Relaxed crystal structures

TbGa (Cmcm), relaxed in PBE:
{"group": "Cmcm", "cell": {"a": 4.365, "b": 10.966, "c": 4.077}, "sites": [["Tb", "4c", 0, 0.1395, 0.25], ["Ga", "4c", 0, 0.4242, 0.25]]}

TbNiGa (Pnma), relaxed in PBE:
{"group": "Pnma", "cell": {"a": 6.884, "b": 4.298, "c": 7.385}, "sites": [["Tb", "4c", 0.0206, 0.25, 0.6944], ["Ga", "4c", 0.1725, 0.25, 0.0766], ["Ni", "4c", 0.7885, 0.25, 0.0967]]}

TbCoGa (Pnma), relaxed in PBE:
{"group": "Pnma", "cell": {"a": 6.751, "b": 4.125, "c": 7.66}, "sites": [["Tb", "4c", 0.0258, 0.25, 0.686], ["Ga", "4c", 0.1546, 0.25, 0.0652], ["Co", "4c", 0.7753, 0.25, 0.1163]]}

TbCoGa (Pnma), no spin, relaxed in PBE:
{"group": "Pnma", "cell": {"a": 7.092, "b": 4.44, "c": 6.827}, "sites": [["Tb", "4c", 0.0261, 0.25, 0.6947], ["Ga", "4c", 0.1939, 0.25, 0.109], ["Co", "4c", 0.849, 0.25, 0.0628]]}

TbCuGa (Pnma), relaxed in PBE:
{"group": "Pnma", "cell": {"a": 7.084, "b": 4.387, "c": 7.45}, "sites": [["Tb", "4c", 0.0073, 0.25, 0.7137], ["Ga", "4c", 0.1993, 0.25, 0.0864], ["Cu", "4c", 0.7973, 0.25, 0.0826]]}

TbNiGa2 (Cmcm), relaxed in PBE:
{"group": "Cmcm", "cell": {"a": 4.136, "b": 10.188, "c": 6.68}, "sites": [["Tb", "4c", 0, 0.4289, 0.25], ["Ni", "4c", 0, 0.7103, 0.25], ["Ga", "8f", 0, 0.1458, 0.0541]]}

TbNi2Ga (Pmma), relaxed in PBE:
{"group": "Pmma", "cell": {"a": 5.051, "b": 3.977, "c": 6.564}, "sites": [["Tb", "2f", 0.25, 0.5, 0.707], ["Ni", "2a", 0, 0, 0], ["Ni", "2f", 0.25, 0.5, 0.1278], ["Ga", "2e", 0.25, 0, 0.3374]]}

TbNiGa (P-62m), relaxed in PBE:
{"group": "P-62m", "cell": {"a": 7.043, "c": 3.797}, "sites": [["Tb", "3g", 0.5861, 0, 0.5], ["Ga", "3f", 0.2436, 0, 0], ["Ni", "2c", "1/3", "2/3", 0], ["Ni", "1b", 0, 0, 0.5]]}

Tb4Ni5Ga3 (Pm), relaxed in PBE:
{"group": "Pm", "cell": {"a": 6.804, "b": 4.217, "c": 7.445, "beta": 88.94}, "sites": [["Tb", "1a", 0.021, 0, 0.697], ["Tb", "1a", 0.5149, 0, 0.8158], ["Tb", "1b", 0.991, 0.5, 0.2954], ["Tb", "1b", 0.4797, 0.5, 0.1929], ["Ni", "1a", 0.1772, 0, 0.0781], ["Ga", "1a", 0.6756, 0, 0.4274], ["Ga", "1b", 0.8288, 0.5, 0.9246], ["Ga", "1b", 0.3336, 0.5, 0.576], ["Ni", "1a", 0.7878, 0, 0.0987], ["Ni", "1a", 0.2927, 0, 0.4004], ["Ni", "1b", 0.2104, 0.5, 0.9001], ["Ni", "1b", 0.7122, 0.5, 0.6016]]}

Tb6Ni7Ga5 (Cm), relaxed in PBE:
{"group": "Im", "cell": {"a": 6.84, "b": 4.235, "c": 22.321, "beta": 91.12}, "sites": [["Tb", "2a", 0.979, 0, 0.5647], ["Tb", "2a", 0.4809, 0, 0.6051], ["Tb", "2a", 0.0383, 0, 0.2362], ["Tb", "2a", 0.5318, 0, 0.2729], ["Tb", "2a", 0.0148, 0, 0.8997], ["Tb", "2a", 0.5163, 0, 0.9309], ["Ga", "2a", 0.1688, 0, 0.027], ["Ga", "2a", 0.3237, 0, 0.4766], ["Ga", "2a", 0.6757, 0, 0.1444], ["Ga", "2a", 0.8421, 0, 0.693], ["Ga", "2a", 0.3481, 0, 0.8076], ["Ni", "2a", 0.7844, 0, 0.035], ["Ni", "2a", 0.705, 0, 0.4695], ["Ni", "2a", 0.292, 0, 0.1351], ["Ni", "2a", 0.2192, 0, 0.7015], ["Ni", "2a", 0.7318, 0, 0.8026], ["Ni", "2a", 0.2207, 0, 0.3645], ["Ni", "2a", 0.8198, 0, 0.3646]]}

TbNiGa2 (Cmmm), relaxed in PBE:
{"group": "Cmmm", "cell": {"a": 4.131, "b": 17.486, "c": 4.059}, "sites": [["Tb", "4j", 0, 0.3581, 0.5], ["Ni", "4i", 0, 0.0749, 0], ["Ga", "4i", 0, 0.2094, 0], ["Ga", "2d", 0, 0, 0.5], ["Ga", "2b", 0.5, 0, 0]]}

Tb3Ni3Ga2 (Cmcm), relaxed in PBE:
{"group": "Cmcm", "cell": {"a": 4.162, "b": 10.708, "c": 13.599}, "sites": [["Tb", "8f", 0, 0.4209, 0.1082], ["Tb", "4c", 0, 0.1385, 0.25], ["Ga", "8f", 0, 0.2851, 0.5886], ["Ni", "8f", 0, 0.1056, 0.0399], ["Ni", "4c", 0, 0.8339, 0.25]]}
